Relaxed surfaces of ScHf4N5 (R-3m)

Miller indices refer to the conventional cell with roughly a = 3.2 Å, c = 39.2 Å. A slab's termination, or an adsorbate's site, needn't be the most stable one. Unless it was free, the lattice is the bulk crystal's, which may come from another functional.

A (1 0 -1 10) slab (20 Hf, 25 N and 5 Sc atoms), relaxed in r2SCAN:
50
Lattice="3.1963 0 0 0 15.9729 0 0 0 24.0586" pbc="T T F"
N 0 12.771 7.427
N 0 15.956 7.417
N 0 3.163 7.495
N 0 6.44 7.503
N 0 9.572 7.462
Hf 1.598 1.584 7.628
Sc 1.598 4.792 7.579
Hf 1.598 7.974 7.621
Hf 1.598 11.181 7.631
Hf 1.598 14.369 7.628
N 1.598 7.988 9.729
N 1.598 1.601 9.77
Hf 0 3.199 9.758
N 1.598 4.777 9.769
Sc 0 6.371 9.796
Hf 0 9.587 9.798
N 1.598 11.166 9.778
Hf 0 12.759 9.773
N 1.598 14.367 9.787
Hf 0 15.968 9.761
Hf 1.598 1.587 12.016
N 0 3.195 12.017
Hf 1.598 4.795 12.034
N 0 6.372 12.025
Sc 1.598 7.978 12.029
N 0 9.584 12.034
Hf 1.598 11.161 12.025
N 0 12.76 12.041
Hf 1.598 14.369 12.043
N 0 15.964 12.029
N 1.598 1.589 14.272
Hf 0 3.196 14.286
N 1.598 4.789 14.281
Hf 0 6.368 14.261
N 1.598 7.967 14.329
Sc 0 9.585 14.263
N 1.598 11.179 14.289
Hf 0 12.756 14.3
N 1.598 14.354 14.289
Hf 0 15.961 14.298
Hf 1.598 1.587 16.431
Hf 1.598 4.774 16.428
Hf 1.598 7.981 16.437
Hf 1.598 14.372 16.431
Sc 1.598 11.163 16.48
N 0 -0.001 16.641
N 0 3.185 16.632
N 0 6.384 16.597
N 0 9.515 16.555
N 0 12.792 16.564

A (10-17) slab (40 Hf, 50 N and 10 Sc atoms), relaxed in r2SCAN:
100
Lattice="6.3927 0 0 -1.5982 14.5504 0 0 0 27.4022" pbc="T T F"
N 1.599 3.324 7.574
Hf 0.032 4.63 7.842
Hf 3.163 4.631 7.838
N 1.597 6.223 7.978
N 4.794 6.25 7.965
Hf -0.014 7.757 8.397
Hf 3.208 7.754 8.398
N 1.596 9.291 8.532
N 4.796 9.293 8.518
Sc -0.001 10.873 8.852
Sc 3.197 10.875 8.857
N 1.6 12.462 9.016
N 4.794 12.462 9.014
Hf 3.195 13.955 9.343
N 3.197 0.969 9.446
Hf 0 13.945 9.353
N 0 0.971 9.455
Hf 1.599 2.507 9.491
Hf 4.793 2.53 9.682
N 0.017 4.192 9.911
N 3.178 4.19 9.91
Hf 1.599 5.791 10.258
Hf 4.793 5.789 10.253
N 0.004 7.39 10.461
N 3.192 7.39 10.463
Hf 1.598 8.964 10.785
Hf 4.795 8.959 10.791
N 0.002 10.517 11
N 3.194 10.518 10.992
Sc 1.598 12.068 11.286
Sc 4.794 12.065 11.286
N -0.001 13.68 11.437
N 3.197 13.69 11.423
Hf 0.002 0.715 11.74
Hf 3.195 0.721 11.737
N 1.597 2.276 11.882
N 4.795 2.274 11.916
Hf -0.003 3.845 12.131
Hf 3.199 3.847 12.138
N 1.599 5.416 12.506
N 4.794 5.413 12.5
Hf -0.007 7.015 12.678
Hf 3.204 7.013 12.672
N 1.601 8.581 13.029
N 4.793 8.583 13.035
Hf -0.001 10.174 13.237
Hf 3.198 10.17 13.21
N 1.601 11.734 13.477
N 4.793 11.735 13.479
Sc 0 13.329 13.69
Sc 3.196 13.314 13.712
N 0.002 0.358 13.924
N 3.193 0.359 13.925
Hf 1.596 1.923 14.192
Hf 4.795 1.919 14.165
N 0.001 3.51 14.367
N 3.194 3.512 14.373
Hf 1.591 5.08 14.73
Hf 4.802 5.078 14.724
N 0 6.68 14.902
N 3.196 6.677 14.896
Hf 1.596 8.246 15.264
Hf 4.798 8.247 15.271
N 0 9.819 15.486
N 3.197 9.817 15.52
Hf 1.599 11.372 15.665
Hf 4.792 11.378 15.662
N -0.001 12.953 15.979
N 3.197 12.963 15.965
Sc 0 0.028 16.116
Sc 3.197 0.025 16.116
N 1.6 1.575 16.41
N 4.793 1.576 16.402
Hf 0 3.133 16.611
Hf 3.196 3.129 16.617
N 1.602 4.702 16.939
N 4.79 4.703 16.941
Hf 0.001 6.304 17.149
Hf 3.196 6.302 17.144
N 1.616 7.903 17.492
N 4.777 7.901 17.491
Hf 0.001 9.563 17.721
Hf 3.195 9.585 17.912
N 4.795 11.122 17.947
N 1.598 11.124 17.956
Hf 3.196 12.698 18.05
Hf 0.001 12.688 18.059
N 1.596 14.182 18.387
N 4.795 14.181 18.388
Sc 1.598 1.218 18.546
Sc 4.796 1.22 18.551
N -0.002 2.8 18.884
N 3.199 2.802 18.87
Hf 1.587 4.339 19.004
Hf 4.808 4.336 19.005
N 0.001 5.843 19.437
N 3.197 5.87 19.424
Hf 1.632 7.461 19.564
Hf 4.762 7.462 19.561
N 3.195 8.769 19.828
